Relaxed point defects in Ba3Ta4O12F2 (R-3m)

Each is one defect in a periodic cell, named by the atoms that it adds and removes. Nearby atoms may have rearranged, and its site needn't be the most stable one. Unless it was free, the lattice is the bulk crystal's, which may come from another functional.

O in place of one Ba atom (Ba11F8O49Ta16, charge +1, atomic moments summing to 0.9 μB), loosely relaxed in r2SCAN:
84
Lattice="0 8.8138 6.1054 7.6329 -4.4069 6.1054 7.6329 4.4069 -6.1054" pbc="T T T"
F 7.348 4.783 -4.098
Ba 7.565 2.423 -3.333
Ba 9.506 5.481 -3.09
Ta 7.673 8.778 -3.027
O 9.991 2.979 -1.975
O 5.231 3.038 -1.905
O 7.685 7.14 -1.893
O 7.549 2.645 -0.468
O 8.946 5.038 -0.413
O 6.288 5.14 -0.329
Ta 9.32 3.052 -0.221
Ta 2.013 3.255 0.017
Ta 5.676 3.27 0.012
Ta 7.709 6.531 0.019
Ta 5.744 9.769 -0.04
Ta 9.577 9.841 0.02
O 7.665 10.311 0.349
O 2.493 1.403 0.392
O 5.154 1.421 0.433
O 10.061 1.411 0.366
O 12.716 1.512 0.438
O 3.841 3.814 0.404
O 6.296 7.946 0.375
O 9.025 7.965 0.385
O 11.146 3.943 0.777
F 11.324 6.493 1.703
O 11.488 -0.571 1.95
O 6.338 3.54 1.911
O 13.957 3.547 1.901
O 1.473 3.551 1.914
O 9.25 3.633 1.899
O 5.256 10.165 1.921
O 10.071 10.162 1.937
O 3.854 -0.608 1.955
F 7.695 0.203 2.01
O 10.6 4.2 1.952
O 7.676 6.003 1.951
F 3.786 6.716 2.06
Ba 7.676 -2.114 2.933
Ba 13.187 7.418 2.943
Ta 3.851 10.977 3.042
Ba 5.688 1.111 3.139
Ba 3.823 4.454 3.061
Ba 9.621 7.603 3.069
Ba 5.797 7.759 3.099
Ba 9.671 1.166 3.158
Ta 7.59 4.454 3.182
Ba 13.098 1.414 3.31
F 11.236 2.878 3.924
F 7.758 9.036 3.924
O 10.07 -1.39 4.195
F 3.724 2.239 4.175
O 7.674 2.75 4.183
O 1.483 5.196 4.185
O 6.19 5.223 4.18
O 9.024 5.216 4.218
O 13.92 5.163 4.201
O 11.484 9.346 4.212
O 3.848 9.357 4.211
O 5.187 -1.38 4.274
O 7.713 -1.722 5.68
O 9.009 0.728 5.734
O 12.852 7.363 5.748
O 6.314 0.703 5.754
O 3.853 5.019 5.752
O 11.481 5.006 5.805
O 2.466 7.377 5.778
O 5.223 7.372 5.763
O 10.14 7.361 5.768
Ta 6.007 -1.212 6.128
Ta 7.701 2.166 6.135
Ta 9.637 5.439 6.093
Ta 3.859 8.733 6.126
Ta 11.552 8.714 6.13
Ta 5.77 5.452 6.169
O 6.293 3.572 6.452
O 9.015 3.577 6.51
O 7.64 5.93 6.474
O 7.674 1.609 8.041
O 5.279 5.738 8.064
O 10.038 5.769 8.051
Ta 3.884 6.528 9.165
Ba 9.439 3.352 9.276
F 7.355 4.461 10.052

O in place of one Ba atom (Ba11F8O49Ta16, charge -1, atomic moments summing to 0.9 μB), loosely relaxed in r2SCAN:
84
Lattice="0 8.8138 6.1054 7.6329 -4.4069 6.1054 7.6329 4.4069 -6.1054" pbc="T T T"
F 7.486 4.592 -4.074
Ta 11.455 2.167 -3
Ba 9.531 5.492 -3.015
Ta 7.664 8.791 -3.013
O 9.98 2.983 -1.907
O 5.198 3.052 -1.909
O 7.675 7.163 -1.863
O 7.505 2.7 -0.449
O 8.895 5.109 -0.39
O 6.233 5.18 -0.328
Ta 9.261 3.145 -0.017
Ta 1.895 3.275 0.026
Ta 5.612 3.319 0.027
Ta 7.647 6.571 0.037
Ta 5.707 9.826 -0.025
Ta 9.546 9.871 0.038
O 11.334 3.922 0.084
O 2.439 1.414 0.4
O 5.124 1.429 0.426
O 10.07 1.443 0.4
O 12.741 1.479 0.414
O 3.783 3.822 0.377
O 6.26 7.994 0.408
O 8.997 7.989 0.411
O 7.633 10.346 0.383
O 11.832 3.906 1.326
F 11.393 6.302 1.814
O 14.168 3.436 1.898
O 8.916 3.534 1.865
O 6.167 3.575 1.936
O 5.234 10.188 1.942
O 10.035 10.17 1.947
O 3.809 -0.576 1.964
O 11.444 -0.548 1.953
O 1.529 3.585 1.957
O 7.628 6.039 1.964
F 3.793 6.67 2.023
F 7.831 0.168 2.077
Ba 7.594 11.099 2.93
Ba 7.641 -2.143 2.985
Ba 9.675 7.518 3.02
Ba 13.169 7.474 2.976
Ba 5.76 1.074 3.061
Ba 3.829 4.423 3.094
Ta 7.637 4.392 3.084
Ba 5.766 7.738 3.113
Ba 9.751 1.344 3.219
Ba 13.205 1.316 3.202
F 11.498 2.82 4.029
F 7.784 8.858 4.007
O 5.268 -1.42 4.185
O 10.033 -1.377 4.206
F 3.842 2.188 4.186
O 7.616 2.749 4.214
O 1.486 5.225 4.205
O 6.185 5.218 4.198
O 8.984 5.2 4.231
O 13.91 5.196 4.216
O 11.445 9.35 4.217
O 3.81 9.371 4.213
O 7.646 -1.616 5.696
O 6.259 0.758 5.771
O 8.97 0.769 5.754
O 3.816 5.029 5.759
O 11.443 5.04 5.823
O 2.433 7.395 5.773
O 5.178 7.398 5.764
O 10.086 7.379 5.76
O 12.798 7.383 5.753
Ta 5.833 -1.142 6.148
Ta 7.628 2.185 6.144
Ta 9.58 5.444 6.092
Ta 5.745 5.482 6.142
Ta 11.46 8.743 6.128
Ta 3.804 8.773 6.136
O 6.259 3.595 6.502
O 8.983 3.594 6.518
O 7.617 5.958 6.501
O 5.215 5.76 8.048
O 7.637 1.63 8.065
O 10.01 5.781 8.056
Ba 9.463 3.338 9.238
Ta 11.439 6.606 9.159
F 7.406 4.414 10.105

O in place of one Ba atom (Ba11F8O49Ta16, charge -3, atomic moments summing to 0.9 μB), loosely relaxed in r2SCAN:
84
Lattice="0 8.8138 6.1054 7.6329 -4.4069 6.1054 7.6329 4.4069 -6.1054" pbc="T T T"
F 7.428 4.429 -4.094
Ba 9.467 5.44 -3.152
O 10.019 3.006 -1.966
O 7.66 7.154 -1.971
O 5.226 3.061 -1.935
O 7.622 2.834 -0.415
O 6.261 5.209 -0.394
O 8.987 5.188 -0.44
Ta 11.464 0.034 0.004
Ta 5.732 3.348 -0.017
Ta 9.559 3.341 0
Ta 13.321 3.362 0.002
Ta 7.669 6.648 -0.032
Ta 9.498 9.953 -0.019
O 2.455 1.41 0.341
O 5.18 1.408 0.344
O 11.449 3.773 0.258
O 6.311 8.017 0.323
O 9.027 8.003 0.336
O 7.617 10.338 0.348
O 10.097 1.439 0.364
O 12.806 1.441 0.363
O 3.82 3.772 0.359
F 11.412 6.37 1.605
O 3.816 -0.585 1.883
O 11.454 -0.502 1.933
O 1.462 3.565 1.912
O 6.177 3.566 1.915
O 8.982 3.595 1.863
O 13.924 3.595 1.859
O 7.631 6.051 1.889
O 10.017 10.18 1.911
O 5.278 10.273 1.93
F 7.823 0.007 2.014
F 3.797 6.385 1.999
Ba 13.139 7.421 2.924
Ba 5.678 7.698 2.946
Ta 11.454 -2.16 3.016
Ba 5.798 1.038 2.958
Ta 7.646 4.418 3.036
Ba 9.729 7.45 2.953
Ba 7.62 10.976 3.034
Ta 11.45 10.984 3.039
Ba 9.687 1.304 3.121
Ba 13.205 1.321 3.132
Ba 3.816 4.229 3.188
F 7.746 8.653 3.923
F 11.438 2.725 3.991
O 5.249 -1.401 4.139
F 3.814 1.936 4.122
O 7.614 2.747 4.134
O 1.474 5.23 4.137
O 6.16 5.23 4.135
O 3.817 9.38 4.134
O 10.041 -1.346 4.166
O 8.916 5.228 4.219
O 13.984 5.226 4.207
O 11.451 9.342 4.162
O 11.457 5.455 4.792
O 7.652 -1.57 5.687
O 6.283 0.784 5.665
O 9.01 0.804 5.71
O 3.805 5.071 5.722
O 2.428 7.423 5.693
O 5.194 7.418 5.688
O 10.084 7.403 5.785
O 12.82 7.407 5.782
Ta 9.774 5.463 6.011
Ta 13.177 5.462 6.016
Ta 9.522 -1.073 6.082
Ta 7.621 2.245 6.071
Ta 5.79 5.542 6.088
Ta 3.824 8.828 6.061
O 6.239 3.593 6.434
O 8.957 3.619 6.436
O 7.632 5.94 6.458
O 11.464 4.476 6.554
O 7.637 1.644 7.992
O 5.238 5.767 8.011
O 9.993 5.863 8.032
Ta 7.631 0.009 9.137
Ba 9.566 3.304 9.07
Ba 7.643 6.556 9.143
F 7.475 4.233 10.028

O in place of one Ba atom (Ba11F8O49Ta16, charge -5, atomic moments summing to 0.8 μB), loosely relaxed in r2SCAN:
84
Lattice="0 8.8138 6.1054 7.6329 -4.4069 6.1054 7.6329 4.4069 -6.1054" pbc="T T T"
F 7.408 4.429 -4.09
Ba 9.46 5.429 -3.17
O 10.013 3.01 -1.969
O 7.694 7.121 -1.99
O 5.226 3.082 -1.923
O 8.987 5.182 -0.451
O 7.619 2.826 -0.416
O 6.261 5.208 -0.393
Ta 11.464 0 0.009
Ta 5.729 3.347 -0.009
Ta 9.562 3.336 0.007
Ta 13.32 3.353 0.004
Ta 7.674 6.661 -0.03
Ta 9.462 9.964 -0.016
O 2.448 1.41 0.34
O 5.18 1.409 0.346
O 11.45 3.8 0.259
O 6.318 7.991 0.298
O 9.043 8.001 0.333
O 10.087 1.469 0.383
O 12.812 1.473 0.378
O 3.818 3.765 0.366
O 7.641 10.343 0.358
F 11.439 6.535 1.526
O 3.816 -0.581 1.875
O 1.469 3.553 1.917
O 6.171 3.564 1.918
O 8.982 3.604 1.866
O 13.923 3.604 1.86
O 7.643 6.059 1.896
O 10.014 10.189 1.915
O 11.454 -0.444 1.976
F 7.835 0.014 2.011
F 3.805 6.231 1.994
O 5.283 10.307 1.95
Ba 5.802 1.029 2.944
Ba 5.622 7.694 2.853
Ta 11.455 -2.139 2.986
Ba 9.736 7.406 3.017
Ba 13.155 7.386 3.007
Ba 7.605 10.966 3.022
Ta 11.446 10.983 3.035
Ba 9.683 1.32 3.128
Ba 13.205 1.339 3.143
Ta 7.653 4.431 3.059
Ba 3.814 4.155 3.271
F 7.7 8.629 3.862
F 11.434 2.765 3.99
O 5.25 -1.394 4.133
O 7.585 2.718 4.115
O 1.482 5.24 4.126
O 6.151 5.237 4.126
O 3.815 9.393 4.13
O 10.037 -1.327 4.176
F 3.812 1.849 4.153
O 8.928 5.18 4.233
O 13.98 5.165 4.224
O 11.448 9.359 4.164
O 11.467 5.632 4.691
O 7.65 -1.573 5.682
O 6.286 0.782 5.66
O 9.013 0.806 5.714
O 3.801 5.081 5.72
O 2.423 7.439 5.681
O 5.187 7.434 5.671
O 10.092 7.456 5.834
O 12.822 7.463 5.835
Ta 9.965 5.402 5.987
Ta 12.988 5.403 5.992
Ta 3.815 8.822 6.039
Ta 9.524 -1.065 6.086
Ta 7.609 2.261 6.075
Ta 5.795 5.552 6.091
O 6.224 3.592 6.43
O 8.952 3.605 6.412
O 7.586 5.958 6.477
O 11.465 4.326 6.7
O 7.636 1.653 7.997
O 5.231 5.77 8.019
O 9.992 5.9 8.045
Ba 9.634 3.296 8.972
Ba 7.659 6.551 9.122
Ta 7.623 0.019 9.155
F 7.545 4.217 9.97

O in place of one Ta atom (Ba12F8O49Ta15, charge +1, atomic moments summing to 1.7 μB), loosely relaxed in r2SCAN:
84
Lattice="0 8.8138 6.1054 7.6329 -4.4069 6.1054 7.6329 4.4069 -6.1054" pbc="T T T"
F 8.17 4.581 -4.27
Ba 7.624 2.36 -3.19
O 5.206 3.029 -1.915
O 9.958 2.971 -1.914
O 7.654 7.181 -1.935
O 6.19 5.329 -0.559
O 7.484 2.827 -0.369
O 8.891 5.137 -0.347
Ta 13.165 3.345 -0.065
Ta 5.532 3.646 -0.097
Ta 9.324 3.22 0.007
Ta 7.543 6.632 0.005
Ta 9.421 9.721 0.017
O 12.756 1.421 0.254
O 3.762 4.175 0.273
O 9.074 7.909 0.343
O 10.016 1.39 0.385
O 11.369 3.779 0.35
O 6.308 8.04 0.419
O 7.634 10.338 0.37
O 4.386 1.742 0.538
O 3.076 1.799 0.721
O 3.537 -0.694 1.827
O 6.117 3.605 1.823
O 11.436 -0.523 1.927
O 8.981 3.535 1.929
O 1.423 3.584 1.931
O 13.801 3.591 1.867
O 7.569 6.028 1.896
O 9.965 10.056 1.93
O 5.24 10.222 1.925
F 8.012 -0.217 1.993
F 4.206 6.609 2.019
F 11.597 6.637 1.973
Ba 5.886 0.867 2.575
Ba 13.598 1.031 2.709
Ba 2.083 7.599 2.849
Ba 11.41 4.394 3.03
Ta 15.189 4.409 3.024
Ba 9.56 7.58 3.043
Ba 3.818 4.414 3.071
Ta 7.531 4.385 3.055
Ta 11.341 10.831 3.118
Ta 3.756 10.883 3.145
Ba 9.69 1.173 3.158
Ba 5.86 7.879 3.339
Ba 2.151 1.199 3.396
F 4.349 2.179 4.008
F 11.819 2.154 3.977
O 3.768 9.316 4.045
O 5.133 -1.351 4.086
O 7.522 2.718 4.112
F 7.929 9.071 4.12
O 1.385 5.241 4.185
O 6.177 5.211 4.204
O 8.977 5.181 4.166
O 13.809 5.204 4.179
O 11.392 9.274 4.173
O 10 -1.416 4.264
O 6.229 0.749 5.635
O 7.635 -1.555 5.741
O 8.96 0.868 5.688
O 11.431 4.976 5.732
O 3.733 5.258 5.668
O 10.056 7.336 5.704
O 12.779 7.372 5.753
O 5.549 7.417 5.868
Ta 9.385 -0.873 6.083
Ta 7.405 2.268 6.063
Ta 9.433 5.45 6.127
Ta 13.232 5.503 6.125
Ta 5.651 5.642 6.135
O 2.276 7.526 6.052
Ta 11.329 8.747 6.191
O 8.947 3.558 6.419
O 6.181 3.58 6.527
O 3.315 8.171 6.491
O 7.628 5.88 6.575
O 7.583 1.612 7.987
O 9.988 5.771 8.007
O 5.169 5.742 8.08
Ba 5.834 3.327 9.272
Ba 7.634 6.462 9.299
F 7.927 4.216 10.33

O in place of one Ta atom (Ba12F8O49Ta15, charge +3, atomic moments summing to 1.7 μB), loosely relaxed in r2SCAN:
84
Lattice="0 8.8138 6.1054 7.6329 -4.4069 6.1054 7.6329 4.4069 -6.1054" pbc="T T T"
F 7.808 4.113 -4.043
Ba 5.895 5.481 -3.222
Ba 7.591 2.005 -2.749
O 10.017 3.066 -1.886
O 5.181 3.159 -1.914
O 7.635 7.216 -1.912
O 3.48 0.832 -0.384
O 6.233 5.306 -0.399
O 8.988 5.281 -0.37
O 7.637 3.007 -0.338
Ta 11.434 0.156 -0.096
O 2.257 1.201 -0.061
Ta 9.574 3.43 0.003
Ta 5.7 3.451 0.012
Ta 7.565 6.639 -0.005
Ta 9.257 9.9 0.105
O 5.964 1.518 0.157
O 12.821 1.475 0.345
O 10.081 1.507 0.359
O 11.464 3.866 0.398
O 6.299 8.108 0.439
O 9.029 8.064 0.396
O 3.799 3.432 0.506
O 7.554 10.492 0.486
F 3.948 6.36 1.761
O 11.426 -0.45 1.914
O 1.422 3.62 1.924
O 13.837 3.635 1.927
O 7.613 6.113 1.939
O 9.974 10.227 1.924
O 3.82 -0.485 2.035
O 6.185 3.719 1.954
O 9.044 3.679 1.951
F 11.608 6.475 2.004
O 5.169 10.214 2.013
F 7.755 -0.351 2.059
Ba 5.821 1.022 2.824
Ba 9.476 1.162 2.948
Ba 2.07 7.598 2.894
Ta 3.78 -2.035 2.955
Ta 11.413 -1.967 3.004
Ba 1.967 1.097 3.021
Ba 5.63 7.697 3.021
Ba 9.656 7.662 2.993
Ba 3.803 4.294 3.135
Ta 15.223 4.448 3.083
Ta 7.63 4.481 3.059
Ba 11.454 4.282 3.17
Ba 13.393 7.709 3.184
F 11.536 1.956 4.055
O 5.262 -1.379 4.199
O 10.015 -1.251 4.203
F 3.98 2.043 4.172
O 7.613 2.829 4.203
O 1.375 5.254 4.234
O 9.049 5.279 4.237
F 7.634 8.447 4.202
O 11.457 9.367 4.162
O 13.823 5.248 4.25
O 6.211 5.318 4.286
O 3.663 9.488 4.337
O 3.969 6.483 5.164
O 2.793 7.142 5.609
O 6.364 0.804 5.671
O 9.119 0.902 5.735
O 3.843 5.081 5.69
O 7.685 -1.519 5.796
O 11.419 5.009 5.792
O 10.089 7.426 5.753
O 12.761 7.409 5.787
Ta 5.675 -0.999 6.081
Ta 9.471 -0.895 6.102
Ta 7.678 2.231 6.092
Ta 9.578 5.618 6.129
Ta 5.934 5.336 6.238
Ta 13.246 5.56 6.169
O 8.932 3.674 6.5
O 6.215 3.563 6.577
O 7.636 6.004 6.598
O 7.652 1.658 8.019
O 5.231 5.853 7.967
O 10.041 5.823 8.08
Ba 7.664 6.372 9.435
F 7.859 4.036 10.397

O in place of one Ta atom (Ba12F8O49Ta15, charge -1), loosely relaxed in r2SCAN:
84
Lattice="0 8.8138 6.1054 7.6329 -4.4069 6.1054 7.6329 4.4069 -6.1054" pbc="T T T"
F 7.819 4.35 -4.195
Ba 5.849 5.486 -3.19
Ba 7.614 2.168 -2.989
O 5.195 3.137 -1.969
O 9.98 3.004 -1.871
O 7.604 7.159 -1.943
O 6.25 5.237 -0.451
O 8.97 5.19 -0.374
O 3.688 0.712 -0.297
O 7.605 2.869 -0.341
Ta 9.503 3.342 0.022
Ta 5.69 3.444 -0.016
Ta 13.284 3.372 -0.014
Ta 7.599 6.694 0.017
Ta 5.693 9.932 0.049
O 5.43 1.496 0.141
O 2.669 1.337 0.164
O 10.076 1.443 0.396
O 12.797 1.428 0.352
O 3.784 3.661 0.439
O 11.441 3.803 0.4
O 6.202 8.014 0.394
O 8.954 7.96 0.383
O 7.56 10.328 0.463
O 11.416 -0.487 1.924
F 7.826 -0.206 1.88
O 1.425 3.544 1.914
O 6.177 3.61 1.917
O 13.822 3.586 1.923
O 7.578 6.056 1.94
F 11.533 6.417 1.939
O 9.044 3.601 1.955
F 3.917 6.443 1.997
O 5.178 10.197 1.995
O 9.98 10.191 1.961
O 3.772 -0.521 2.1
Ba 5.816 0.946 2.73
Ba 9.623 7.646 2.945
Ta 3.775 -2.102 2.985
Ta 11.412 -2.029 3.006
Ba 9.515 1.16 3.021
Ba 1.986 7.633 3.037
Ba 1.993 1.097 3.149
Ta 7.586 4.434 3.079
Ta 15.245 4.41 3.07
Ba 13.33 7.694 3.071
Ba 3.82 4.279 3.212
Ba 11.442 4.284 3.188
Ba 5.693 7.738 3.196
F 7.761 8.738 4.133
O 5.256 -1.406 4.204
O 9.995 -1.29 4.187
F 4.072 2.011 4.155
F 11.534 2.001 4.165
O 7.606 2.751 4.162
O 1.408 5.139 4.171
O 6.196 5.171 4.214
O 9.036 5.234 4.201
O 13.829 5.222 4.208
O 11.418 9.318 4.173
O 3.736 9.515 4.318
O 2.215 7.302 5.593
O 6.326 0.754 5.69
O 9.064 0.87 5.717
O 5.38 7.336 5.684
O 7.679 -1.571 5.757
O 3.792 5.035 5.782
O 11.424 5.03 5.766
O 10.069 7.391 5.753
O 12.786 7.397 5.768
Ta 11.416 8.875 6.018
Ta 9.442 -0.871 6.078
Ta 7.519 2.325 6.111
Ta 9.499 5.544 6.136
Ta 1.899 5.63 6.111
Ta 5.657 5.644 6.147
O 6.221 3.563 6.539
O 8.985 3.598 6.472
O 7.648 5.908 6.579
O 7.64 1.625 8.022
O 5.232 5.785 8.091
O 10.033 5.777 8.089
Ba 7.619 6.497 9.259
F 7.667 4.268 10.284

O in place of one Ta atom (Ba12F8O49Ta15, charge -3), loosely relaxed in r2SCAN:
84
Lattice="0 8.8138 6.1054 7.6329 -4.4069 6.1054 7.6329 4.4069 -6.1054" pbc="T T T"
F 7.703 4.366 -4.172
Ba 5.767 5.486 -3.091
Ta 3.86 2.225 -3.022
Ta 7.636 8.768 -3.02
O 5.238 3.032 -1.98
O 10.037 3.018 -1.969
O 7.63 7.168 -1.981
O 7.622 2.841 -0.381
O 6.254 5.206 -0.415
O 8.986 5.195 -0.381
Ta 3.869 -0.002 0.02
Ta 11.462 0.028 -0.04
Ta 9.567 9.883 0.018
Ta 9.502 3.323 0.06
Ta 5.742 3.358 0.106
Ta 7.608 6.574 0.106
O 10.087 1.35 0.273
O 5.163 1.415 0.327
O 3.767 3.806 0.288
O 11.504 3.803 0.278
O 8.992 8.044 0.328
O 6.224 8.053 0.289
O 2.434 1.432 0.386
O 12.812 1.414 0.353
O 7.607 10.398 0.389
O 11.451 -0.57 1.887
F 7.615 0.03 1.865
O 9.353 3.408 1.865
O 5.97 3.491 1.898
O 1.398 3.59 1.897
O 13.846 3.589 1.893
O 7.605 6.307 1.9
F 11.404 6.586 1.863
F 3.677 6.679 1.91
O 5.223 10.209 1.898
O 3.817 -0.511 1.957
O 9.983 10.174 1.956
Ba 9.562 1.097 2.984
Ba 3.797 4.43 2.984
Ba 11.452 4.372 2.997
Ba 5.684 7.703 2.976
Ba 1.951 1.111 3.094
Ba 5.796 1.223 3.052
Ba 9.486 7.602 3.053
Ba 7.643 10.978 3.099
Ba 1.847 7.749 3.187
O 7.893 4.254 4.01
O 5.266 -1.376 4.14
O 10 -1.39 4.136
F 11.495 2.16 4.144
O 13.832 5.252 4.137
O 11.463 9.347 4.135
F 3.845 2.237 4.187
O 7.971 2.818 4.239
O 1.408 5.245 4.174
O 5.774 5.475 4.173
F 7.609 8.762 4.179
O 3.798 9.379 4.174
O 9.169 4.89 4.254
O 7.631 -1.574 5.663
O 6.308 0.811 5.694
O 8.987 0.791 5.712
O 11.442 5.034 5.714
O 10.083 7.344 5.692
O 2.466 7.391 5.744
O 12.808 7.394 5.661
O 3.765 4.997 5.819
O 5.191 7.46 5.818
Ta 5.74 5.497 5.983
Ta 5.723 -1.052 6.058
Ta 9.539 -1.134 6.076
Ta 13.381 5.522 6.076
Ta 7.713 2.21 6.202
Ta 9.589 5.502 6.191
O 6.293 3.603 6.402
O 7.656 5.965 6.405
O 8.991 3.618 6.646
O 5.221 5.797 8.023
O 7.628 1.668 8.065
O 9.999 5.776 8.067
Ba 5.663 3.31 9.075
Ta 3.81 6.615 9.138
Ba 7.591 6.646 9.083
F 7.507 4.468 10.272

O in place of one Ta atom (Ba12F8O49Ta15, charge -5), loosely relaxed in r2SCAN:
84
Lattice="0 8.8138 6.1054 7.6329 -4.4069 6.1054 7.6329 4.4069 -6.1054" pbc="T T T"
F 7.34 4.691 -4.038
O 10.042 2.915 -1.982
O 5.342 3.141 -2.017
O 7.694 7.137 -1.948
O 7.706 2.827 -0.469
O 9.067 5.149 -0.464
O 6.299 5.237 -0.377
Ta 5.79 3.156 -0.051
Ta 9.629 3.187 -0.098
Ta 2.042 3.343 -0.109
Ta 5.85 9.796 -0.072
Ta 7.706 6.444 -0.047
Ta 9.691 9.543 0.049
O 10.128 1.368 0.324
O 2.359 1.605 0.294
O 11.491 3.754 0.306
O 3.878 3.918 0.259
O 6.252 7.933 0.319
O 7.7 10.16 0.307
O 12.872 1.408 0.413
O 5.323 1.538 0.495
O 9.04 7.828 0.531
O 1.499 3.661 1.85
O 5.327 10.226 1.796
O 11.547 -0.457 1.901
F 7.552 0.189 1.855
O 6.252 3.633 1.879
O 9.114 3.551 1.855
O 13.91 3.555 1.902
O 7.668 6.022 1.923
F 11.26 6.807 1.963
O 10.1 9.848 2.045
O 3.967 -0.624 2.134
Ba 1.965 0.995 2.742
Ba 11.471 4.529 2.848
Ba 3.791 4.701 2.82
Ba 7.689 11.153 2.827
F 3.114 7.1 2.852
Ba 9.554 1.105 2.955
Ta 7.68 4.349 3.009
Ta 0.104 4.378 3.007
Ba 5.546 7.737 2.987
Ta 3.941 11.016 3.007
Ba 5.601 1.155 3.078
Ba 13.164 1.285 3.262
Ba 9.376 7.725 3.342
F 3.652 2.489 3.905
O 10.047 -1.347 4.042
O 7.666 2.707 4.112
O 6.247 5.133 4.09
O 13.871 5.2 4.088
F 7.386 8.991 4.055
O 4.11 9.564 4.067
O 5.329 -1.496 4.173
F 11.181 2.487 4.212
O 1.475 5.085 4.239
O 9.124 5.166 4.155
O 11.563 9.285 4.205
Ba 1.874 8.599 4.589
O 5.368 7.216 5.526
O 7.679 -1.54 5.604
O 9.026 0.832 5.592
O 6.275 0.766 5.718
O 3.881 4.889 5.652
O 11.523 4.971 5.655
O 12.936 7.345 5.664
O 10.194 7.338 5.769
Ta 5.839 -1.195 6.031
Ta 5.809 5.555 6.006
Ta 7.667 2.162 6.092
Ta 9.662 5.343 6.135
Ta 11.61 8.714 6.056
O 2.445 7.047 6.324
O 6.343 3.518 6.434
O 9.087 3.546 6.421
O 7.733 5.91 6.419
O 1.501 7.858 7.051
O 7.682 1.6 8.005
O 5.324 5.714 7.958
O 10.077 5.763 8.011
Ba 7.666 6.741 8.908
Ba 5.764 3.238 9.004
Ta 3.873 6.567 9.029
F 7.131 4.763 10.286

O in place of one Ta atom (Ba12F8O49Ta15, charge -7), loosely relaxed in r2SCAN:
84
Lattice="0 8.8138 6.1054 7.6329 -4.4069 6.1054 7.6329 4.4069 -6.1054" pbc="T T T"
F 7.468 4.886 -4.335
Ta 3.936 2.252 -3.057
O 9.987 3.021 -1.963
O 5.362 3.219 -2.025
O 7.662 7.222 -1.893
O 7.696 2.903 -0.469
O 9.016 5.246 -0.408
O 6.251 5.265 -0.356
Ta 5.778 3.162 -0.054
Ta 9.581 3.252 -0.082
Ta 5.747 9.836 -0.079
Ta 1.982 3.308 -0.037
Ta 7.619 6.534 0.033
Ta 9.751 9.577 0.203
O 10.07 1.429 0.323
O 3.836 3.814 0.329
O 11.444 3.843 0.35
O 6.105 7.943 0.293
O 7.532 10.182 0.327
O 2.173 1.525 0.352
O 5.402 1.491 0.427
O 12.809 1.492 0.468
O 8.825 7.938 0.691
O 6.262 3.584 1.847
O 5.268 10.31 1.796
O 11.542 -0.392 1.941
F 7.564 -0.067 1.936
O 9.087 3.564 1.888
O 13.88 3.632 1.939
O 1.46 3.7 1.919
O 7.542 6.026 1.987
O 3.807 -0.49 2.195
F 10.892 6.752 2.316
O 10.098 9.776 2.263
F 3.096 7.219 2.455
Ba 7.762 11.365 2.548
Ba 1.939 1.158 2.942
Ba 3.761 4.833 2.874
Ba 5.651 1.133 3.007
Ba 9.509 1.058 2.953
Ta 7.637 4.342 3.044
Ba 11.387 4.488 2.991
Ba 5.508 7.837 2.989
Ta 0.082 4.504 3.083
Ba 13.268 1.291 3.206
Ba 9.025 7.809 3.641
F 3.757 2.528 3.843
F 7.194 9.47 3.879
O 10.025 -1.336 4.11
O 7.692 2.644 4.094
O 6.107 4.841 4.089
O 13.795 5.287 4.068
O 5.288 -1.435 4.194
F 11.244 2.323 4.205
O 8.992 5.175 4.242
O 4.141 9.654 4.157
O 1.464 5.168 4.317
O 11.618 9.408 4.26
Ba 2.133 8.289 4.659
O 4.276 6.61 4.955
O 6.738 7.144 5.148
O 8.968 0.775 5.634
O 11.454 5.001 5.635
O 7.6 -1.528 5.664
O 6.209 0.827 5.735
O 12.879 7.416 5.663
Ta 5.753 5.755 5.817
O 10.155 7.391 5.871
Ta 5.768 -1.114 6.094
Ta 7.646 2.207 6.081
O 3.803 4.471 6.057
Ta 11.565 8.741 6.069
Ta 9.566 5.311 6.262
O 9.154 3.458 6.364
O 6.4 3.629 6.373
O 2.082 7 6.653
O 7.801 5.712 6.768
O 5.262 5.971 7.847
O 7.629 1.656 8.012
O 10.127 5.753 8.094
Ba 5.493 3.337 8.765
Ta 3.843 6.644 9.03
Ba 7.649 6.536 9.155
F 7.357 4.252 10.093
